Relaxed structures: In0.3125Ga0.6875N/In0.0625Al0.875Ga0.0625N on ZnO(0001)

Each layer is strained to the substrate's lattice, and an alloy is one quasirandom cell.

Bulk In0.0625Al0.875Ga0.0625N, strained in its (0001) plane (In0.0625Al0.875Ga0.0625N), relaxed in r2SCAN+rVV10:
{"group": "Cm", "cell": {"a": 11.182, "b": 6.456, "c": 9.89, "beta": 90.0}, "sites": [["Al", "2a", 0.1651, 0, 0.6292], ["Al", "2a", 0.1665, 0.5, 0.1303], ["Al", "2a", 0.1676, 0, 0.1282], ["Al", "2a", 0.3332, 0, 0.8784], ["Al", "2a", 0.3332, 0, 0.3793], ["Al", "2a", 0.335, 0.5, 0.3734], ["Al", "4b", 0.0822, 0.2466, 0.883], ["Al", "4b", 0.0828, 0.2475, 0.3729], ["Al", "4b", 0.4163, 0.2484, 0.1292], ["Al", "4b", 0.4176, 0.2511, 0.6278], ["Ga", "2a", 0.3356, 0.5, 0.8826], ["In", "2a", 0.1657, 0.5, 0.6295], ["N", "2a", 0.163, 0.5, 0.9354], ["N", "2a", 0.1662, 0, 0.4342], ["N", "2a", 0.1666, 0.5, 0.4126], ["N", "2a", 0.168, 0, 0.9364], ["N", "2a", 0.3331, 0, 0.1866], ["N", "2a", 0.3333, 0, 0.6833], ["N", "2a", 0.3347, 0.5, 0.1813], ["N", "2a", 0.3468, 0.5, 0.6853], ["N", "4b", 0.0764, 0.2296, 0.6915], ["N", "4b", 0.0829, 0.2475, 0.1813], ["N", "4b", 0.4173, 0.2502, 0.4332], ["N", "4b", 0.4177, 0.2423, 0.9381]]}

A superlattice of the two layers (20 Al, 17 Ga, 11 In and 48 N atoms), relaxed in r2SCAN:
96
Lattice="6.456 0 0 -3.228 5.5911 0 0 0 31.103" pbc="T T T"
N -0.014 3.717 0.502
N 4.74 0.993 0.588
N 3.229 3.607 0.555
N 1.699 0.965 0.832
Ga 3.235 1.886 1.376
In 1.613 4.644 1.359
In -0.03 1.886 1.461
In -1.624 4.597 1.463
N 3.157 1.949 3.366
N 1.626 4.547 3.506
N 0.094 1.935 3.602
N -1.609 4.649 3.616
Ga 1.662 0.952 4.123
In 4.807 0.933 4.18
Ga 3.222 3.714 4.181
Ga 0.022 3.754 4.213
N 1.746 0.89 6.081
N 3.235 3.725 6.168
N 0.024 3.847 6.151
N 4.761 0.883 6.286
In 0.05 1.868 6.839
Ga 3.228 1.869 6.834
Ga -1.598 4.677 6.773
Ga 1.628 4.656 6.85
N 3.218 1.87 8.783
N -1.62 4.672 8.754
N 1.625 4.658 8.815
N 0.005 1.855 8.965
Ga 1.642 0.923 9.45
Ga 4.812 0.936 9.443
Ga 3.242 3.719 9.408
Ga -0.011 3.751 9.411
N 3.249 3.627 11.348
N -0.028 3.762 11.307
N 1.718 0.966 11.378
N 4.731 0.992 11.394
In 0.011 1.878 12.12
Ga 3.208 1.88 12.096
In 1.621 4.647 12.136
In -1.625 4.664 12.228
N 3.116 1.93 14.096
N 0.092 1.924 14.27
N 1.608 4.552 14.264
N -1.617 4.665 14.386
Ga 1.624 0.967 14.916
In 4.806 0.95 14.889
Ga 0.017 3.723 14.937
Ga 3.203 3.706 14.9
N 1.625 0.983 16.909
N 0.049 3.707 16.887
N 3.179 3.693 16.862
N 4.838 0.92 17.021
Ga -1.616 4.631 17.424
Al -0.014 1.879 17.469
Al 3.246 1.879 17.487
Al 1.616 4.646 17.497
N -0.123 1.944 19.333
N 3.35 1.946 19.346
N -1.617 4.503 19.36
N 1.616 4.649 19.401
Al 4.843 0.948 19.94
In 1.612 0.929 19.957
Al -0.009 3.717 19.963
Al 3.235 3.718 19.971
N 4.841 0.935 21.844
N -0.006 3.724 21.859
N 3.23 3.725 21.865
N 1.612 0.931 22.068
Al 1.611 4.662 22.407
Al -0.021 1.871 22.465
Al 3.245 1.87 22.465
Al -1.615 4.64 22.472
N -0.02 1.87 24.335
N 3.241 1.868 24.335
N -1.616 4.641 24.344
N 1.609 4.661 24.287
Al 1.609 0.934 24.854
Al 4.839 0.921 24.873
Al 0.007 3.728 24.874
Al 3.213 3.729 24.866
N 4.838 0.914 26.743
N 1.607 0.971 26.748
N 0.045 3.71 26.743
N 3.172 3.712 26.73
Al -0.024 1.865 27.293
Al 3.24 1.869 27.279
Ga -1.624 4.639 27.292
Al 1.613 4.662 27.335
N 3.346 1.928 29.14
N -0.132 1.921 29.164
N -1.628 4.515 29.213
N 1.616 4.663 29.236
In 1.618 0.939 29.829
Al 4.822 0.955 29.786
Al -0.016 3.712 29.757
Al 3.232 3.695 29.777

A superlattice of the two layers (21 Al, 18 Ga, 9 In and 48 N atoms), relaxed in r2SCAN:
96
Lattice="6.456 0 0 -3.228 5.5911 0 0 0 31.103" pbc="T T T"
N 0.084 1.928 0.734
N 3.152 1.937 0.704
N 1.624 4.541 0.665
N -1.619 4.64 0.751
Ga 1.633 0.933 1.348
In 4.832 0.911 1.408
Ga 0.014 3.745 1.384
Ga 3.218 3.726 1.406
N 1.719 0.879 3.316
N 0.014 3.842 3.347
N 3.226 3.73 3.403
N 4.757 0.876 3.518
Ga -1.602 4.67 4.013
In 0.037 1.874 4.088
Ga 3.215 1.861 4.056
Ga 1.614 4.649 4.085
N 3.214 1.86 6.025
N -1.618 4.664 6.007
N 1.617 4.651 6.062
N 0.002 1.851 6.218
Ga 1.639 0.919 6.71
Ga 4.809 0.93 6.702
Ga -0.012 3.742 6.68
Ga 3.238 3.711 6.655
N 3.249 3.619 8.604
N -0.02 3.747 8.585
N 1.715 0.965 8.652
N 4.739 0.986 8.668
In 0.013 1.871 9.432
Ga 3.213 1.876 9.369
In 1.629 4.639 9.42
In -1.625 4.654 9.493
N 3.128 1.931 11.387
N 0.1 1.919 11.607
N 1.625 4.542 11.557
N -1.618 4.653 11.657
Ga 1.651 0.945 12.205
In 4.801 0.935 12.203
Ga 0.02 3.742 12.233
Ga 3.214 3.702 12.22
N 1.74 0.882 14.188
N 3.224 3.716 14.214
N 0.025 3.842 14.177
N 4.755 0.863 14.32
Ga -1.6 4.637 14.832
In 0.021 1.877 14.89
Ga 3.25 1.874 14.906
Ga 1.617 4.643 14.925
N -1.611 4.499 16.81
N 3.355 1.942 16.857
N 1.614 4.649 16.931
N -0.123 1.938 17.015
In 1.637 0.904 17.51
Al 4.831 0.939 17.508
Al -0.016 3.731 17.518
Al 3.244 3.721 17.483
N 4.821 0.934 19.418
N -0.016 3.748 19.426
N 3.232 3.732 19.402
N 1.612 0.933 19.632
Al -0.027 1.878 20.015
Al 3.237 1.877 20.038
Al -1.622 4.65 20.05
Al 1.608 4.666 19.979
N -0.022 1.875 21.904
N 3.237 1.877 21.918
N -1.622 4.648 21.93
N 1.611 4.664 21.868
Al 1.606 0.943 22.445
Al 4.838 0.929 22.459
Al 0.006 3.732 22.454
Al 3.211 3.734 22.462
N 4.838 0.92 24.343
N 0.047 3.716 24.33
N 3.172 3.716 24.336
N 1.609 0.979 24.356
Al -0.028 1.879 24.899
Al 3.247 1.877 24.9
Ga -1.617 4.637 24.896
Al 1.609 4.665 24.942
N -0.138 1.941 26.778
N 3.359 1.938 26.779
N -1.615 4.509 26.826
N 1.61 4.664 26.857
In 1.609 0.939 27.408
Al 4.841 0.951 27.428
Al -0.013 3.718 27.42
Al 3.237 3.718 27.414
N -0.007 3.724 29.327
N 3.235 3.726 29.317
N 4.844 0.937 29.355
N 1.613 0.924 29.528
Al 3.225 1.887 29.94
Al 1.618 4.637 29.884
Al 0.004 1.882 29.955
Al -1.618 4.637 29.951
